Relaxed point defects in CoAl4 (Cmmm)

Each is one defect in a periodic cell, named by the atoms that it adds and removes. Nearby atoms may have rearranged, and its site needn't be the most stable one. Unless it was free, the lattice is the bulk crystal's, which may come from another functional.

One Al vacancy (Al43Co11), relaxed in r2SCAN:
54
Lattice="-4.0117 0 8.3553 0 8.9086 -4.1776 -10.0292 -4.4543 0" pbc="T T T"
Al -8.028 1.278 -2.086
Al -6.03 3.209 -2.111
Al -6.027 5.734 -2.079
Al -2.001 5.732 -2.083
Al -10.031 3.193 -2.027
Al -8.134 -2.975 -0.002
Al -5.951 -1.336 -0.004
Co -7.856 0 -0.001
Co -3.977 0.091 0.002
Al -10.029 0.329 -0.012
Al -6.002 1.376 0
Al -1.869 1.475 0
Al -8.138 3.047 0.001
Al -4.036 3.091 0.001
Co -6.05 4.406 -0.001
Co -10.036 4.546 0.001
Co -2.175 4.471 0.001
Al -8.011 5.738 0.002
Al -4.073 5.808 0.006
Al -1.917 7.497 0.004
Al -10.028 -3.165 2.032
Al -8.039 -1.242 2.081
Al -3.994 -1.245 2.083
Al -12.046 1.274 2.086
Al -8.026 1.273 2.081
Al -4.005 1.281 2.113
Al -10.033 3.195 2.055
Al -6.036 3.203 2.102
Al -1.989 3.214 2.083
Al -10.021 5.735 2.099
Al -6.023 5.735 2.088
Al -4.018 7.661 2.076
Al -12.063 -3.17 4.188
Al -10.037 -1.356 4.171
Al -6.043 -1.284 4.156
Co -12.035 0.017 4.177
Co -8.035 0.019 4.178
Co -4.011 -0.027 4.178
Al -10.043 1.308 4.172
Al -6.007 1.342 4.173
Al -12.004 3.222 4.167
Al -8.038 3.153 4.187
Al -3.998 3.182 4.173
Co -10.031 4.531 4.179
Co -6.006 4.465 4.176
Al -7.989 5.775 4.191
Al -4.005 5.85 4.192
Al -6.03 7.678 4.179
Co -4.004 8.845 4.178
Al -8.014 1.286 6.249
Al -12.035 -1.237 6.271
Al -8.01 -1.244 6.269
Al -4.007 1.291 6.3
Al -6.009 3.217 6.277
